Relaxed surfaces of YThPd2 (Amm2)

Miller indices refer to the conventional cell with roughly a = 4.6 Å, b = 3.8 Å, c = 10.8 Å. A slab's termination, or an adsorbate's site, needn't be the most stable one. Unless it was free, the lattice is the bulk crystal's, which may come from another functional.

A (102) slab (6 Pd, 3 Th and 3 Y atoms), relaxed in r2SCAN with the first 6 atoms held:
12
Lattice="3.7901 0 0 -1.895 7.0859 0 0 0 24.6698" pbc="T T F"
Th 0 0.877 6.724
Y 1.895 4.209 6.797
Pd 0 6.071 7.925
Pd 1.895 1.911 8.61
Th 0 3.739 10.05
Y 0 0.003 10.212
Pd 1.895 1.908 11.603
Pd 1.895 4.839 12.076
Th 0 6.744 13.555
Y 0 2.987 13.756
Pd 1.895 4.95 14.904
Pd 0 0.707 15.376

A (102) slab with H added as an adsorbate (1 H, 12 Pd, 6 Th and 6 Y atoms), relaxed in r2SCAN with the first 12 atoms held:
25
Lattice="1.895 7.0859 0 -7.5802 0 0 0 0 24.6698" pbc="T T F"
Pd -3.79 0.683 6.782
Pd 0 0.683 6.782
Pd -5.685 4.922 7.239
Pd -1.895 4.922 7.239
Y -3.79 2.96 8.403
Y 0 2.96 8.403
Th -3.79 6.716 8.6
Th 0 6.716 8.6
Pd -5.685 4.817 10.05
Pd -1.895 4.817 10.05
Pd -5.685 1.879 10.558
Pd -1.895 1.879 10.558
Y -5.68 7.074 11.949
Y -1.894 7.069 11.914
Th -3.797 3.704 12.129
Th 0.002 3.728 12.077
Pd -5.739 1.86 13.543
Pd -1.845 1.864 13.535
Pd -3.827 6.01 14.244
Pd 0.036 6.036 14.175
Th -3.795 0.776 15.335
Y -5.755 4.119 15.393
Y -1.827 4.126 15.366
Th -0.001 0.86 15.529
H -0.012 3.123 16.353

A (102) slab with H added as an adsorbate (1 H, 12 Pd, 6 Th and 6 Y atoms), relaxed in r2SCAN with the first 12 atoms held:
25
Lattice="1.895 7.0859 0 -7.5802 0 0 0 0 24.6698" pbc="T T F"
Pd -3.79 0.683 6.782
Pd 0 0.683 6.782
Pd -5.685 4.922 7.239
Pd -1.895 4.922 7.239
Y -3.79 2.96 8.403
Y 0 2.96 8.403
Th -3.79 6.716 8.6
Th 0 6.716 8.6
Pd -5.685 4.817 10.05
Pd -1.895 4.817 10.05
Pd -5.685 1.879 10.558
Pd -1.895 1.879 10.558
Y 1.888 7.072 11.941
Y -1.89 7.052 11.959
Th -3.804 3.704 12.102
Th 0.012 3.706 12.091
Pd -5.707 1.871 13.479
Pd -1.878 1.871 13.527
Pd -3.865 6.068 14.232
Pd 0.081 6.048 14.26
Y -1.891 4.242 15.289
Th -3.838 0.943 15.438
Y -5.686 4.095 15.447
Th 0.04 0.924 15.485
H -5.675 2.07 16.585
